Relaxed structures: MgS2C2O6F6

Sheets with different numbers of (0001) layers were taken from layered MgS2C2O6F6, stacked as in the bulk. Each sheet stands free in vacuum, and its atoms and in-plane lattice relaxed.

MgS2C2O6F6 (R-3), relaxed in rVV10 (our DFT code):
{"group": "R-3", "cell": {"a": 5.002, "c": 30.872}, "sites": [["C", "6c", 0, 0, 0.2211], ["F", "18f", 0.0333, 0.2694, 0.2065], ["Mg", "3a", 0, 0, 0], ["O", "18f", 0.0288, 0.4048, 0.3734], ["S", "6c", 0, 0, 0.2817]]}

MgS2C2O6F6 (R-3), relaxed in r2SCAN+D3(BJ) (our DFT code):
{"group": "R-3", "cell": {"a": 4.98, "c": 30.606}, "sites": [["C", "6c", 0, 0, 0.2218], ["F", "18f", 0.0318, 0.7658, 0.2074], ["Mg", "3a", 0, 0, 0], ["O", "18f", 0.0305, 0.6209, 0.3731], ["S", "6c", 0, 0, 0.2821]]}

A sheet of MgS2C2O6F6 (R-3), 1 layer, relaxed in HSE06+D3 (VASP):
17
Lattice="5.0143 0 0 -2.5071 4.3425 0 0 0 20.8302" pbc="T T F"
F -0.736 1.88 6.554
F 1.247 2.765 6.554
F -0.511 4.04 6.554
C 0 2.895 7.002
S 0 2.895 8.839
O 0.467 1.584 9.192
O -1.369 3.146 9.192
O 0.902 3.955 9.192
Mg 0 0 10.415
O 1.605 0.388 11.638
O 3.876 1.196 11.638
O 2.04 2.758 11.638
S 2.507 1.447 11.991
C 2.507 1.447 13.828
F 3.018 0.303 14.276
F 1.26 1.577 14.276
F 3.243 2.463 14.276

A sheet of MgS2C2O6F6 (R-3), 1 layer, relaxed in rVV10 (our DFT code):
17
Lattice="5.0132 0 0 -2.5066 4.3415 0 0 0 20.8302" pbc="T T F"
F -0.741 1.861 6.498
F 1.265 2.769 6.498
F -0.524 4.053 6.498
C 0 2.894 6.949
S 0 2.894 8.823
O 0.543 1.573 9.18
O -1.416 3.085 9.18
O 0.873 4.025 9.18
Mg 0 0 10.415
O 1.634 0.317 11.651
O 3.922 1.256 11.651
O 1.964 2.769 11.651
S 2.507 1.447 12.007
C 2.507 1.447 13.881
F 3.031 0.289 14.332
F 1.241 1.572 14.332
F 3.248 2.48 14.332

A sheet of MgS2C2O6F6 (R-3), 1 layer, relaxed in r2SCAN+D3(BJ) (our DFT code):
17
Lattice="4.9856 0 0 -2.4928 4.3176 0 0 0 20.8302" pbc="T T F"
F -0.727 1.859 6.556
F 1.247 2.758 6.556
F -0.52 4.018 6.556
C 0 2.878 7.001
S 0 2.878 8.847
O 0.524 1.571 9.199
O -1.394 3.078 9.199
O 0.87 3.986 9.199
Mg 0 0 10.415
O 1.623 0.331 11.631
O 3.887 1.24 11.631
O 1.968 2.746 11.631
S 2.493 1.439 11.984
C 2.493 1.439 13.829
F 3.012 0.299 14.274
F 1.246 1.559 14.274
F 3.22 2.459 14.274

A sheet of MgS2C2O6F6 (R-3), 2 layers, relaxed in HSE06+D3 (VASP):
34
Lattice="5.0229 0 0 -2.5114 4.3499 0 0 0 31.1192" pbc="T T F"
F -0.75 1.895 6.511
F 1.245 2.753 6.511
F -0.496 4.052 6.511
C 0 2.9 6.959
S 0 2.9 8.797
O 0.462 1.587 9.15
O -1.368 3.156 9.15
O 0.906 3.956 9.15
Mg 0 0 10.371
O 1.606 0.393 11.593
O 3.879 1.194 11.593
O 2.049 2.763 11.593
S 2.511 1.45 11.946
C 2.511 1.45 13.783
F 3.007 0.298 14.23
F 1.266 1.596 14.23
F 3.261 2.455 14.23
F -0.496 1.152 16.889
F 1.762 3.344 16.889
F -1.266 4.203 16.889
C 0 0 17.336
S 0 0 19.173
O 3.655 0.256 19.526
O 0.905 1.057 19.526
O 2.974 3.037 19.526
Mg 2.511 1.45 20.748
O -0.906 1.844 21.97
O 1.368 2.644 21.97
O -0.462 4.213 21.97
S 0 2.9 22.323
C 0 2.9 24.16
F 0.496 1.748 24.608
F -1.245 3.047 24.608
F 0.75 3.905 24.608

A sheet of MgS2C2O6F6 (R-3), 2 layers, relaxed in rVV10 (our DFT code):
34
Lattice="5.0044 0 0 -2.5022 4.3339 0 0 0 31.1192" pbc="T T F"
F -0.739 1.855 6.465
F 1.266 2.766 6.465
F -0.526 4.047 6.465
C 0 2.889 6.916
S 0 2.889 8.79
O 0.547 1.57 9.147
O -1.416 3.076 9.147
O 0.87 4.023 9.147
Mg 0 0 10.385
O 1.632 0.312 11.624
O 3.918 1.258 11.624
O 1.956 2.765 11.624
S 2.502 1.445 11.98
C 2.502 1.445 13.854
F 3.015 0.28 14.304
F 1.237 1.583 14.304
F 3.255 2.471 14.304
F -0.512 1.165 16.815
F 1.75 3.308 16.815
F -1.237 4.195 16.815
C 0 0 17.265
S 0 0 19.139
O 3.588 0.187 19.495
O 0.87 1.133 19.495
O 3.048 3.014 19.495
Mg 2.502 1.445 20.734
O -0.87 1.756 21.972
O 1.416 2.703 21.972
O -0.547 4.209 21.972
S 0 2.889 22.329
C 0 2.889 24.204
F 0.526 1.732 24.655
F -1.266 3.012 24.655
F 0.739 3.924 24.655

A sheet of MgS2C2O6F6 (R-3), 2 layers, relaxed in r2SCAN+D3(BJ) (our DFT code):
34
Lattice="4.9785 0 0 -2.4892 4.3115 0 0 0 31.1192" pbc="T T F"
F -0.726 1.854 6.54
F 1.247 2.755 6.54
F -0.521 4.014 6.54
C 0 2.874 6.985
S 0 2.874 8.83
O 0.528 1.569 9.184
O -1.395 3.07 9.184
O 0.867 3.984 9.184
Mg 0 0 10.402
O 1.622 0.327 11.62
O 3.884 1.241 11.62
O 1.961 2.743 11.62
S 2.489 1.437 11.974
C 2.489 1.437 13.82
F 3.007 0.296 14.264
F 1.242 1.56 14.264
F 3.219 2.456 14.264
F -0.517 1.141 16.855
F 1.76 3.293 16.855
F -1.242 4.189 16.855
C 0 0 17.299
S 0 0 19.145
O 3.584 0.196 19.499
O 0.867 1.11 19.499
O 3.017 3.006 19.499
Mg 2.489 1.437 20.717
O -0.867 1.764 21.935
O 1.395 2.679 21.935
O -0.528 4.18 21.935
S 0 2.874 22.289
C 0 2.874 24.135
F 0.521 1.735 24.58
F -1.247 2.993 24.58
F 0.726 3.895 24.58
